Relaxed surfaces of Mg2CdZnSe4 (I-42m)

Miller indices refer to the conventional cell with roughly a = 6.0 Å, c = 11.9 Å. A slab's termination, or an adsorbate's site, needn't be the most stable one. Unless it was free, the lattice is the bulk crystal's, which may come from another functional.

A (110) slab (3 Cd, 6 Mg, 12 Se and 3 Zn atoms), relaxed in r2SCAN+rVV10 with the first 8 atoms held:
24
Lattice="7.195 0 0 -2.327 6.8083 0 0 0 24.9603" pbc="T T F"
Se 6.009 0.848 11.375
Mg 3.597 0 11.493
Mg -1.163 3.404 11.493
Se 1.248 4.252 11.611
Cd 0 0 13.586
Se 2.472 0.951 13.586
Zn 2.434 3.404 13.586
Se 4.768 4.162 13.586
Se 1.339 4.187 7.044
Se 6.131 0.761 7.241
Mg -0.845 3.202 7.712
Mg 1.565 6.572 7.712
Zn 7.152 0.031 9.318
Cd 2.394 3.433 9.333
Se 2.32 0.774 9.411
Se 4.885 4.363 9.411
Se 1.206 4.282 15.511
Mg 3.555 0.018 15.756
Se 5.977 0.871 15.778
Mg 6.001 3.438 15.756
Cd 2.743 3.183 17.298
Zn -2.01 6.582 17.251
Se 2.393 0.708 17.919
Se 4.971 4.315 17.919

A (102) slab (5 Cd, 10 Mg, 20 Se and 5 Zn atoms), relaxed in r2SCAN+rVV10:
40
Lattice="5.9182 0 0 0 16.647 0 0 0 22.8285" pbc="T T F"
Se 4.513 8.375 7.047
Se 4.369 12.555 7.036
Se 4.583 4.061 7.125
Se 4.399 16.534 7.171
Mg 3.232 2.033 7.683
Cd 3.29 6.212 7.693
Mg 3.224 10.421 7.658
Zn 3.289 14.532 7.762
Zn 5.777 4.108 9.236
Mg 5.807 8.289 9.238
Se 1.298 2.099 9.289
Cd 5.757 12.456 9.265
Se 1.462 14.559 9.317
Mg 5.822 16.593 9.277
Se 1.28 6.13 9.351
Se 1.429 10.33 9.415
Se 4.453 4.154 11.34
Se 4.275 8.316 11.333
Cd 2.874 2.011 11.414
Mg 2.849 6.174 11.375
Zn 2.86 10.335 11.414
Se 4.275 12.354 11.496
Mg 2.849 14.496 11.454
Se 4.453 16.515 11.488
Se 1.429 10.34 13.414
Se 1.298 1.924 13.54
Se 1.462 6.111 13.512
Se 1.28 14.54 13.477
Mg 5.822 4.077 13.552
Cd 5.757 8.214 13.563
Mg 5.807 12.381 13.59
Zn 5.777 16.562 13.593
Mg 3.232 1.99 15.146
Zn 3.289 6.138 15.066
Cd 3.29 14.458 15.135
Mg 3.224 10.249 15.17
Se 4.399 4.136 15.658
Se 4.583 16.609 15.703
Se 4.369 8.115 15.792
Se 4.513 12.295 15.781

A (103) slab (8 Cd, 16 Mg, 32 Se and 8 Zn atoms), relaxed in r2SCAN+rVV10 with the first 22 atoms held:
64
Lattice="11.0371 0 0 3.1734 11.4031 0 0 0 27.4103" pbc="T T F"
Se 2.42 4.021 11.628
Se 4.007 9.722 11.628
Zn 4.69 4.838 12.076
Zn 6.277 10.539 12.076
Se 6.212 2.965 12.525
Se 7.798 8.667 12.525
Mg 8.622 3.744 12.891
Mg 10.209 9.445 12.891
Se 10.105 1.708 13.349
Se 11.691 7.41 13.349
Cd 1.517 2.649 13.705
Cd 3.104 8.351 13.705
Se 3.128 0.578 14.062
Se 4.715 6.28 14.062
Mg 5.449 1.555 14.52
Mg 7.035 7.257 14.52
Se 8.697 5.345 14.885
Se 10.284 11.047 14.885
Zn 9.381 0.461 15.334
Zn 10.967 6.163 15.334
Se 1.452 4.29 15.783
Se 3.038 9.992 15.783
Se 2.906 3.091 7.361
Se 4.94 9.534 7.383
Cd 1.848 0.676 7.467
Se 7.112 2.535 8.193
Se 8.834 8.14 8.272
Mg 5.073 3.99 8.393
Mg 7.116 9.868 8.566
Se 12.609 7.246 9.079
Se 10.837 1.554 9.181
Zn 9.092 3.219 9.265
Zn 10.855 8.784 9.309
Mg 3.851 8.287 9.459
Mg 2.108 2.533 9.693
Se 5.291 6.057 9.963
Se 3.779 0.462 10.139
Cd 6.283 1.341 10.393
Cd 7.778 6.963 10.393
Se 9.499 4.976 10.83
Se 11.044 10.662 10.814
Mg 11.896 6.009 11.167
Mg 10.222 0.21 11.257
Mg 5.435 10.73 16.137
Mg 3.807 5.214 16.256
Se 5.312 3.091 16.57
Se 6.973 8.712 16.598
Cd 7.768 4.017 17.019
Cd 9.45 9.558 17.016
Se 9.434 1.947 17.267
Se 11.122 7.515 17.457
Mg 0.874 2.859 17.697
Mg 2.48 8.678 17.97
Zn 4.66 1.367 18.083
Se 2.332 0.825 18.191
Zn 6.245 7.019 18.158
Se 3.931 6.623 18.355
Mg 8.32 0.308 18.857
Mg 10.176 5.651 19.019
Se 9.123 11.127 19.147
Se 7.687 5.455 19.209
Cd 11.228 1.153 19.965
Se 11.579 3.759 20.038
Se 13.186 10.314 20.042

A (114) slab (5 Cd, 10 Mg, 20 Se and 5 Zn atoms), relaxed in r2SCAN+rVV10 with the first 12 atoms held:
40
Lattice="8.3696 0 0 4.1848 10.213 0 0 0 26.3755" pbc="T T F"
Se 2.211 0.76 11.986
Se 6.159 0.76 11.986
Mg 2.092 3.316 11.991
Mg 6.277 3.316 11.991
Se 4.185 4.255 13.127
Zn 4.185 6.708 13.19
Cd 8.37 6.708 13.19
Se 8.37 4.061 13.262
Se 6.159 7.543 14.385
Se 10.58 7.543 14.385
Mg 6.277 10.1 14.389
Mg 10.462 10.1 14.389
Se 5.809 7.488 7.063
Mg 6.176 9.799 7.673
Se 8.212 0.832 8.216
Se 4.303 0.426 8.35
Cd 4.293 2.879 8.87
Zn 8.422 3.012 8.941
Mg 6.263 6.793 9.329
Se 2.078 4.199 9.516
Se 6.425 4.194 9.586
Mg 10.519 6.729 9.874
Se 8.341 7.631 10.701
Zn 8.366 10.111 10.714
Cd 4.171 10.174 10.689
Se 4.277 7.517 10.885
Zn 8.273 3.441 15.603
Cd 4.376 3.526 15.628
Se 8.421 0.793 15.716
Se 4.139 0.681 15.772
Se 2.003 4.192 16.651
Mg 6.318 6.482 16.838
Mg 10.473 6.759 16.843
Se 6.459 3.942 17.031
Mg 2.08 1.827 17.214
Zn 7.905 9.56 17.87
Cd 4.65 9.433 17.994
Se 8.382 7.335 18.104
Se 4.195 7.008 18.196
Se 2.252 0.559 19.307
